Relaxed structures from a DFT study of CH3C(CH2)C(CH3)CH3 adsorbed on Ru/Si-terminated CsCl-type RuSi(110)

They can include metastable forms and reference structures, such as a clean host or a free molecule. Learned potentials proposed many of the starting structures, and made any amorphous part.

A slab (C6H11Ru32Si32), relaxed in rev-vdW-DF2 with the first 32 atoms held:
81
Lattice="10.1525 0 0 -3.3842 9.5719 0 0 0 25" pbc="T T F"
Ru 0.846 1.196 6
Si 3.384 1.196 6
Ru 5.922 1.196 6
Si 8.46 1.196 6
Si 0 3.59 6
Ru 2.538 3.59 6
Si 5.076 3.59 6
Ru 7.614 3.59 6
Ru -0.846 5.982 6
Si 1.692 5.982 6
Ru 4.23 5.982 6
Si 6.768 5.982 6
Si -1.692 8.375 6
Ru 0.846 8.375 6
Si 3.384 8.375 6
Ru 5.922 8.375 6
Si 0 0 8.072
Ru 2.538 0 8.072
Si 5.076 0 8.072
Ru 7.614 0 8.072
Ru -0.846 2.393 8.072
Si 1.692 2.393 8.072
Ru 4.23 2.393 8.072
Si 6.768 2.393 8.072
Si -1.692 4.786 8.072
Ru 0.846 4.786 8.072
Si 3.384 4.786 8.072
Ru 5.922 4.786 8.072
Ru -2.538 7.179 8.072
Si 0 7.179 8.072
Ru 2.538 7.179 8.072
Si 5.076 7.179 8.072
Ru 0.844 1.197 10.082
Ru 5.955 1.173 10.111
Ru 2.541 3.599 10.09
Ru 7.613 3.589 10.084
Ru -0.842 5.989 10.089
Ru 4.186 6.014 10.129
Ru 0.886 8.348 10.128
Ru 5.899 8.395 10.108
Si 3.376 1.208 10.181
Si 8.474 1.215 10.185
Si -0.001 3.589 10.164
Si 5.08 3.586 10.174
Si 1.688 5.974 10.217
Si 6.782 5.977 10.181
Si -1.697 8.378 10.173
Si 3.379 8.37 10.253
Ru -0.841 2.404 12.116
Ru 4.24 2.411 12.119
Ru 0.82 4.752 12.122
Ru 5.915 4.768 12.115
Si 5.127 7.15 12.149
Ru -2.521 7.188 12.122
Ru -0.867 9.568 12.111
Si 5.042 0.043 12.168
Si -0.003 7.163 12.241
Ru 4.23 9.548 12.248
Si -0.001 0.009 12.278
Si 1.707 2.379 12.282
Si 6.776 2.389 12.287
Si 3.371 4.787 12.257
Si 8.436 4.789 12.284
Ru 2.521 7.191 12.337
C 3.966 9.21 14.42
C 3.551 7.805 14.593
C 2.186 7.4 14.691
H 1.274 9.425 14.719
H 6.618 0.378 14.758
H 4.52 5.841 14.91
H 5.636 7.222 14.859
H 4.946 9.411 14.867
H 2.528 5.237 14.978
H 0.134 8.096 14.95
H 0.834 5.747 15.066
C 4.628 6.904 15.16
C 1.164 8.425 15.156
C 1.866 6.047 15.305
H 4.568 6.999 16.261
H 1.265 8.532 16.254
H 1.936 6.12 16.409

A slab (C6H11Ru32Si32), relaxed in rev-vdW-DF2 with the first 32 atoms held:
81
Lattice="10.1525 0 0 -3.3842 9.5719 0 0 0 25" pbc="T T F"
Ru 0.846 1.196 6
Si 3.384 1.196 6
Ru 5.922 1.196 6
Si 8.46 1.196 6
Si 0 3.59 6
Ru 2.538 3.59 6
Si 5.076 3.59 6
Ru 7.614 3.59 6
Ru -0.846 5.982 6
Si 1.692 5.982 6
Ru 4.23 5.982 6
Si 6.768 5.982 6
Si -1.692 8.375 6
Ru 0.846 8.375 6
Si 3.384 8.375 6
Ru 5.922 8.375 6
Si 0 0 8.072
Ru 2.538 0 8.072
Si 5.076 0 8.072
Ru 7.614 0 8.072
Ru -0.846 2.393 8.072
Si 1.692 2.393 8.072
Ru 4.23 2.393 8.072
Si 6.768 2.393 8.072
Si -1.692 4.786 8.072
Ru 0.846 4.786 8.072
Si 3.384 4.786 8.072
Ru 5.922 4.786 8.072
Ru -2.538 7.179 8.072
Si 0 7.179 8.072
Ru 2.538 7.179 8.072
Si 5.076 7.179 8.072
Ru 0.848 1.197 10.084
Ru 5.919 1.187 10.09
Ru 2.507 3.612 10.111
Ru 7.616 3.589 10.082
Ru -0.822 5.962 10.109
Ru 4.19 6.011 10.129
Ru 0.888 8.345 10.127
Ru 5.918 8.369 10.089
Si 3.381 1.2 10.174
Si 8.461 1.197 10.164
Si -0.013 3.571 10.187
Si 5.084 3.579 10.182
Si 6.772 5.98 10.173
Si -1.707 8.381 10.181
Si 3.388 8.384 10.217
Si 1.696 5.987 10.253
Ru 2.545 0.018 12.117
Ru 7.64 0.033 12.122
Ru 4.221 2.375 12.12
Ru 9.3 2.38 12.117
Ru 5.942 4.79 12.112
Si -0.051 7.208 12.147
Ru 7.597 7.169 12.122
Si 3.419 4.745 12.169
Ru 0.847 4.805 12.247
Si 5.077 7.196 12.244
Si 5.088 0 12.256
Si 1.685 2.396 12.284
Si 6.754 2.407 12.282
Si 8.461 4.776 12.278
Ru 2.55 7.171 12.332
Si -3.362 9.567 12.284
C 1.123 5.107 14.425
C 1.484 6.522 14.602
H 1.887 4.392 14.745
H 3.835 4.998 14.72
C 2.834 6.982 14.69
H 0.154 4.862 14.875
H -0.621 7.019 14.867
H 0.435 8.448 14.892
H 4.91 6.377 14.976
H 2.397 9.129 14.986
H 4.112 8.694 15.058
C 3.893 6 15.166
C 0.374 7.385 15.159
C 3.097 8.348 15.305
H 3.783 5.881 16.262
H 0.443 7.311 16.261
H 3.038 8.27 16.409

A slab (C6H11Ru32Si32), relaxed in rev-vdW-DF2 with the first 32 atoms held:
81
Lattice="10.1525 0 0 -3.3842 9.5719 0 0 0 25" pbc="T T F"
Ru 0.846 1.196 6
Si 3.384 1.196 6
Ru 5.922 1.196 6
Si 8.46 1.196 6
Si 0 3.59 6
Ru 2.538 3.59 6
Si 5.076 3.59 6
Ru 7.614 3.59 6
Ru -0.846 5.982 6
Si 1.692 5.982 6
Ru 4.23 5.982 6
Si 6.768 5.982 6
Si -1.692 8.375 6
Ru 0.846 8.375 6
Si 3.384 8.375 6
Ru 5.922 8.375 6
Si 0 0 8.072
Ru 2.538 0 8.072
Si 5.076 0 8.072
Ru 7.614 0 8.072
Ru -0.846 2.393 8.072
Si 1.692 2.393 8.072
Ru 4.23 2.393 8.072
Si 6.768 2.393 8.072
Si -1.692 4.786 8.072
Ru 0.846 4.786 8.072
Si 3.384 4.786 8.072
Ru 5.922 4.786 8.072
Ru -2.538 7.179 8.072
Si 0 7.179 8.072
Ru 2.538 7.179 8.072
Si 5.076 7.179 8.072
Ru 0.853 1.196 10.094
Ru 5.965 1.166 10.122
Ru 2.527 3.583 10.081
Ru 7.611 3.586 10.091
Ru -0.853 5.98 10.08
Ru 4.221 5.963 10.053
Ru 0.848 8.38 10.088
Ru 5.903 8.418 10.081
Si 3.373 1.201 10.182
Si 8.462 1.199 10.209
Si 0.005 3.588 10.171
Si 5.072 3.597 10.174
Si 1.692 5.979 10.167
Si 6.74 5.997 10.197
Si -1.689 8.374 10.177
Si 3.417 8.35 10.234
Ru -0.827 2.407 12.123
Ru 4.231 2.406 12.11
Ru 0.84 4.79 12.116
Ru 5.913 4.788 12.133
Ru 2.535 7.145 12.122
Ru 7.596 7.189 12.116
Ru -0.842 9.571 12.135
Si 5.055 0.016 12.186
Si 6.766 2.413 12.245
Si -1.688 4.787 12.243
Si 6.754 9.535 12.176
Si 1.708 2.412 12.28
Si 3.405 4.811 12.264
Si -0.013 7.173 12.284
Ru 4.223 9.553 12.289
Si 5.087 7.134 12.82
C 7.057 0.064 14.547
C 4.899 8.981 14.727
H 2.74 9.089 14.676
H 7.003 1.119 14.824
H 2.834 7.019 14.801
C 5.007 7.467 14.767
H -3.115 9.486 14.891
H 9.302 1.295 15.043
H 7.191 7.322 15.05
C 9.434 0.225 15.261
H 3.879 5.702 15.34
H 6.288 5.839 15.38
C 3.761 6.796 15.358
C 6.254 6.935 15.479
H 9.451 0.094 16.358
H 3.612 7.115 16.407
H 6.239 7.179 16.557

A slab (C6H11Ru32Si32), relaxed in rev-vdW-DF2 with the first 32 atoms held:
81
Lattice="10.1525 0 0 -3.3842 9.5719 0 0 0 25" pbc="T T F"
Ru 0.846 1.196 6
Si 3.384 1.196 6
Ru 5.922 1.196 6
Si 8.46 1.196 6
Si 0 3.59 6
Ru 2.538 3.59 6
Si 5.076 3.59 6
Ru 7.614 3.59 6
Ru -0.846 5.982 6
Si 1.692 5.982 6
Ru 4.23 5.982 6
Si 6.768 5.982 6
Si -1.692 8.375 6
Ru 0.846 8.375 6
Si 3.384 8.375 6
Ru 5.922 8.375 6
Si 0 0 8.072
Ru 2.538 0 8.072
Si 5.076 0 8.072
Ru 7.614 0 8.072
Ru -0.846 2.393 8.072
Si 1.692 2.393 8.072
Ru 4.23 2.393 8.072
Si 6.768 2.393 8.072
Si -1.692 4.786 8.072
Ru 0.846 4.786 8.072
Si 3.384 4.786 8.072
Ru 5.922 4.786 8.072
Ru -2.538 7.179 8.072
Si 0 7.179 8.072
Ru 2.538 7.179 8.072
Si 5.076 7.179 8.072
Ru 0.847 1.212 10.123
Ru 5.925 1.201 10.091
Ru 2.491 3.623 10.14
Ru 7.635 3.577 10.103
Ru -0.819 5.968 10.102
Ru 4.233 5.978 10.085
Ru 0.86 8.369 10.078
Ru 5.923 8.379 10.078
Si 3.392 1.185 10.178
Si 8.464 1.206 10.198
Si 0.015 3.609 10.221
Si 5.075 3.582 10.176
Si 1.696 5.998 10.21
Si 6.752 5.977 10.175
Si -1.695 8.37 10.159
Si 3.396 8.386 10.162
Ru 4.198 2.393 12.12
Ru 5.904 4.761 12.124
Ru 2.594 7.224 12.117
Ru 7.602 7.173 12.107
Ru -0.839 9.506 12.11
Ru 4.244 9.569 12.12
Ru -0.846 2.455 12.175
Si 3.369 4.803 12.189
Si 8.417 4.809 12.169
Si -0.003 7.184 12.238
Si 6.751 9.527 12.214
Si 5.073 0.023 12.276
Si 6.742 2.361 12.305
Ru 0.8 4.885 12.295
Si 5.091 7.161 12.295
Si 1.689 2.242 12.361
C 0.766 2.586 14.131
H -0.362 2.541 14.186
C 1.301 3.946 14.458
H 3.3 3.093 14.667
C 0.48 5.084 14.67
H 1.107 1.777 14.798
H 8.682 4.045 14.845
H 2.086 6.588 14.781
H -1.556 5.818 14.918
C 2.668 3.885 15.104
H 3.233 4.824 15.066
H 0.457 7.202 15.127
C -0.939 4.944 15.181
C 1.122 6.333 15.247
H 2.51 3.63 16.17
H -0.889 4.904 16.287
H 1.289 6.196 16.333

A slab (C6H11Ru32Si32), relaxed in rev-vdW-DF2 with the first 32 atoms held:
81
Lattice="10.1525 0 0 -3.3842 9.5719 0 0 0 25" pbc="T T F"
Ru 0.846 1.196 6
Si 3.384 1.196 6
Ru 5.922 1.196 6
Si 8.46 1.196 6
Si 0 3.59 6
Ru 2.538 3.59 6
Si 5.076 3.59 6
Ru 7.614 3.59 6
Ru -0.846 5.982 6
Si 1.692 5.982 6
Ru 4.23 5.982 6
Si 6.768 5.982 6
Si -1.692 8.375 6
Ru 0.846 8.375 6
Si 3.384 8.375 6
Ru 5.922 8.375 6
Si 0 0 8.072
Ru 2.538 0 8.072
Si 5.076 0 8.072
Ru 7.614 0 8.072
Ru -0.846 2.393 8.072
Si 1.692 2.393 8.072
Ru 4.23 2.393 8.072
Si 6.768 2.393 8.072
Si -1.692 4.786 8.072
Ru 0.846 4.786 8.072
Si 3.384 4.786 8.072
Ru 5.922 4.786 8.072
Ru -2.538 7.179 8.072
Si 0 7.179 8.072
Ru 2.538 7.179 8.072
Si 5.076 7.179 8.072
Ru 0.845 1.195 10.09
Ru 5.957 1.173 10.116
Ru 2.539 3.589 10.083
Ru 7.61 3.589 10.092
Ru -0.853 5.988 10.088
Ru 4.224 5.987 10.098
Ru 0.852 8.375 10.096
Ru 5.896 8.392 10.116
Si 3.384 1.197 10.18
Si 8.466 1.205 10.21
Si 0 3.592 10.172
Si 5.077 3.592 10.181
Si 1.686 5.978 10.176
Si 6.765 5.977 10.185
Si -1.688 8.38 10.178
Si 3.377 8.363 10.21
Ru 2.543 0.006 12.127
Ru -0.833 2.419 12.124
Ru 4.237 2.394 12.114
Ru 0.84 4.781 12.115
Ru 5.915 4.781 12.137
Ru -2.537 7.182 12.122
Ru 2.516 7.158 12.139
Si 0.019 0.017 12.213
Si 5.08 0.015 12.247
Si 6.769 2.393 12.246
Si 5.072 7.152 12.237
Si 1.708 2.403 12.288
Si -1.696 4.797 12.28
Si 3.379 4.765 12.276
Si -0.019 7.17 12.253
Ru 4.252 9.558 12.257
H 2.624 7.065 14.368
C 7.642 0.109 14.528
H 7.283 7.777 14.707
H 6.755 0.706 14.772
H 8.542 0.689 14.751
C 4.215 8.345 15.142
C 2.85 7.727 15.252
H 2.061 8.492 15.273
H 6.75 9.319 15.418
C 6.705 8.232 15.548
H 6.09 5.667 15.636
C 5.323 7.666 15.581
H 4.332 5.732 15.862
C 5.27 6.252 16.089
H 2.734 7.078 16.131
H 7.259 7.965 16.463
H 5.432 6.215 17.182
